Relaxed crystal structures

Hf5C2 (P63/mmc), relaxed in r2SCAN:
{"group": "P6_3/mmc", "cell": {"a": 3.259, "c": 26.321}, "sites": [["Hf", "2c", "1/3", "2/3", 0.25], ["Hf", "4e", 0, 0, 0.1519], ["Hf", "4f", "1/3", "2/3", 0.0462], ["C", "4f", "1/3", "2/3", 0.6961]]}

Hf5C2 (R-3m), relaxed in r2SCAN:
{"group": "R-3m", "cell": {"a": 3.258, "c": 38.962}, "sites": [["Hf", "3a", 0, 0, 0], ["Hf", "6c", 0, 0, 0.2667], ["Hf", "6c", 0, 0, 0.1354], ["C", "6c", 0, 0, 0.3688]]}

Hf5C2 (I41/a), relaxed in r2SCAN:
{"group": "I4_1/a", "origin": 2, "cell": {"a": 14.62, "c": 9.16}, "sites": [["Hf", "16f", 0.0532, 0.8515, -0.0002], ["Hf", "16f", 0.2525, 0.7539, -0.0078], ["Hf", "16f", 0.4518, 0.6543, 0.004], ["Hf", "16f", 0.6526, 0.556, -0.0081], ["Hf", "16f", 0.8479, 0.4523, 0.0027], ["C", "16f", 0.2008, 0.8995, -0.0014], ["C", "16f", 0.4005, 0.7998, -0.0011]]}

Hf5C2 (P-3m1), relaxed in r2SCAN:
{"group": "P-3m1", "cell": {"a": 3.273, "c": 12.898}, "sites": [["Hf", "1a", 0, 0, 0], ["Hf", "2d", "2/3", "1/3", 0.1988], ["Hf", "2d", "1/3", "2/3", 0.4073], ["C", "2d", "1/3", "2/3", 0.1071]]}

Hf5C2 (Cm), relaxed in r2SCAN:
{"group": "Cm", "cell": {"a": 5.644, "b": 9.771, "c": 39.173, "beta": 92.7}, "sites": [["Hf", "2a", 0, 0, 0], ["Hf", "4b", 0.0006, 0.3333, 0.0017], ["Hf", "2a", 0.7, 0, 0.066], ["Hf", "4b", 0.6824, 0.3392, 0.066], ["Hf", "2a", 0.3676, 0, 0.138], ["Hf", "4b", 0.3842, 0.3388, 0.138], ["Hf", "2a", 0.0671, 0, 0.2045], ["Hf", "4b", 0.0666, 0.3334, 0.2032], ["Hf", "2a", 0.4244, 0, 0.2707], ["Hf", "4b", 0.4207, 0.3321, 0.2706], ["Hf", "2a", 0.107, 0, 0.3332], ["Hf", "4b", 0.1099, 0.3324, 0.3333], ["Hf", "2a", 0.4642, 0, 0.3994], ["Hf", "4b", 0.4649, 0.3335, 0.4007], ["Hf", "2a", 0.1644, 0, 0.4659], ["Hf", "4b", 0.1472, 0.3387, 0.4658], ["Hf", "2a", 0.8341, 0, 0.537], ["Hf", "4b", 0.8517, 0.339, 0.538], ["Hf", "2a", 0.5453, 0, 0.6036], ["Hf", "4b", 0.5277, 0.339, 0.6026], ["Hf", "2a", 0.215, 0, 0.6748], ["Hf", "4b", 0.2322, 0.3387, 0.6749], ["Hf", "2a", 0.9151, 0, 0.7414], ["Hf", "4b", 0.9145, 0.3335, 0.7402], ["Hf", "2a", 0.2695, 0, 0.8071], ["Hf", "4b", 0.2702, 0.3336, 0.8071], ["Hf", "2a", 0.9576, 0, 0.8712], ["Hf", "4b", 0.9575, 0.3333, 0.8705], ["Hf", "2a", 0.3167, 0, 0.9336], ["Hf", "4b", 0.3086, 0.3307, 0.9336], ["C", "2a", 0.3443, 0, 0.0336], ["C", "4b", 0.3444, 0.3334, 0.0336], ["C", "2a", 0.0335, 0, 0.1022], ["C", "2a", 0.7232, 0, 0.1703], ["C", "4b", 0.7222, 0.3337, 0.1703], ["C", "2a", 0.8084, 0, 0.4336], ["C", "4b", 0.8092, 0.3337, 0.4336], ["C", "2a", 0.4986, 0, 0.5017], ["C", "2a", 0.1897, 0, 0.5703], ["C", "4b", 0.1897, 0.3339, 0.5703], ["C", "2a", 0.8808, 0, 0.639], ["C", "2a", 0.5708, 0, 0.707], ["C", "4b", 0.5701, 0.3336, 0.707]]}

Hf5C2 (Cm), relaxed in r2SCAN:
{"group": "Cm", "cell": {"a": 11.287, "b": 6.522, "c": 26.119, "beta": 90.02}, "sites": [["Hf", "2a", 0, 0, 0], ["Hf", "2a", 0.5009, 0, 0.001], ["Hf", "4b", 0.2497, 0.2514, 0.001], ["Hf", "2a", 0.3335, 0, 0.0972], ["Hf", "2a", 0.8372, 0, 0.0977], ["Hf", "4b", 0.5816, 0.2559, 0.0977], ["Hf", "2a", 0.6662, 0, 0.2068], ["Hf", "2a", 0.1596, 0, 0.2039], ["Hf", "4b", 0.92, 0.2404, 0.2031], ["Hf", "2a", -0.0041, 0, 0.3035], ["Hf", "2a", 0.5041, 0, 0.3064], ["Hf", "4b", 0.25, 0.2607, 0.305], ["Hf", "2a", 0.3406, 0, 0.4058], ["Hf", "2a", 0.8339, 0, 0.4031], ["Hf", "4b", 0.5801, 0.2406, 0.4066], ["Hf", "2a", 0.663, 0, 0.5125], ["Hf", "2a", 0.1667, 0, 0.513], ["Hf", "4b", 0.9187, 0.2557, 0.5124], ["Hf", "2a", -0.0006, 0, 0.6102], ["Hf", "2a", 0.5, 0, 0.611], ["Hf", "4b", 0.2505, 0.2511, 0.6102], ["Hf", "2a", 0.6667, 0, 0.7103], ["Hf", "2a", 0.1668, 0, 0.71], ["Hf", "4b", 0.9167, 0.2503, 0.7102], ["Hf", "2a", 0.0003, 0, 0.8052], ["Hf", "2a", 0.5001, 0, 0.8054], ["Hf", "4b", 0.2498, 0.2496, 0.8053], ["Hf", "2a", 0.667, 0, 0.8996], ["Hf", "2a", 0.1668, 0, 0.8995], ["Hf", "4b", 0.9167, 0.2498, 0.8995], ["C", "2a", 0.6667, 0, 0.0498], ["C", "2a", 0.1674, 0, 0.0493], ["C", "4b", 0.9166, 0.2509, 0.0494], ["C", "2a", 0.0002, 0, 0.1522], ["C", "2a", 0.8328, 0, 0.2531], ["C", "4b", 0.5843, 0.2498, 0.2519], ["C", "2a", 0.6673, 0, 0.3568], ["C", "4b", 0.9158, 0.2497, 0.3579], ["C", "2a", 0.4999, 0, 0.458], ["C", "2a", 0.333, 0, 0.5601], ["C", "2a", 0.8335, 0, 0.5597], ["C", "4b", 0.5836, 0.2507, 0.5602]]}

Hf5C2 (Cm), relaxed in r2SCAN:
{"group": "Cm", "cell": {"a": 5.639, "b": 9.773, "c": 26.087, "beta": 94.17}, "sites": [["Hf", "2a", 0, 0, 0], ["Hf", "4b", 0.0003, 0.3332, 0.0019], ["Hf", "2a", 0.7104, 0, 0.0996], ["Hf", "4b", 0.6948, 0.3388, 0.0998], ["Hf", "2a", 0.3889, 0, 0.2093], ["Hf", "4b", 0.4055, 0.3392, 0.2073], ["Hf", "2a", 0.0873, 0, 0.3088], ["Hf", "4b", 0.1056, 0.3271, 0.3074], ["Hf", "2a", 0.8136, 0, 0.4133], ["Hf", "4b", 0.7958, 0.3272, 0.4133], ["Hf", "2a", 0.5014, 0, 0.5117], ["Hf", "4b", 0.5022, 0.3333, 0.5137], ["Hf", "2a", 0.8678, 0, 0.6142], ["Hf", "4b", 0.8714, 0.3345, 0.6144], ["Hf", "2a", 0.5692, 0, 0.7092], ["Hf", "4b", 0.5678, 0.3338, 0.7091], ["Hf", "2a", 0.9349, 0, 0.8061], ["Hf", "4b", 0.9339, 0.333, 0.8057], ["Hf", "2a", 0.6292, 0, 0.9005], ["Hf", "4b", 0.6337, 0.3318, 0.9006], ["C", "2a", 0.3498, 0, 0.0515], ["C", "4b", 0.3509, 0.3336, 0.0514], ["C", "2a", 0.0505, 0, 0.1543], ["C", "2a", 0.7518, 0, 0.2563], ["C", "4b", 0.7485, 0.3329, 0.2564], ["C", "4b", 0.4502, 0.3334, 0.3601], ["C", "2a", 0.1506, 0, 0.464], ["C", "4b", 0.1527, 0.3326, 0.464]]}

Hf5C2 (R-3m), relaxed in r2SCAN:
{"group": "R-3m", "cell": {"a": 3.258, "c": 116.054}, "sites": [["Hf", "3a", 0, 0, 0], ["Hf", "6c", 0, 0, 0.3563], ["Hf", "6c", 0, 0, 0.7125], ["Hf", "6c", 0, 0, 0.0686], ["Hf", "6c", 0, 0, 0.7583], ["Hf", "6c", 0, 0, 0.1128], ["Hf", "6c", 0, 0, 0.8011], ["Hf", "6c", 0, 0, 0.1559], ["C", "6c", 0, 0, 0.6782], ["C", "6c", 0, 0, 0.0348], ["C", "6c", 0, 0, 0.3915]]}

Hf5C2 (R-3m), relaxed in r2SCAN:
{"group": "R-3m", "cell": {"a": 3.262, "c": 77.832}, "sites": [["Hf", "6c", 0, 0, 0.0847], ["Hf", "6c", 0, 0, 0.1505], ["Hf", "6c", 0, 0, 0.2144], ["Hf", "6c", 0, 0, 0.2819], ["Hf", "6c", 0, 0, 0.3514], ["C", "6c", 0, 0, 0.0335], ["C", "6c", 0, 0, 0.4023]]}
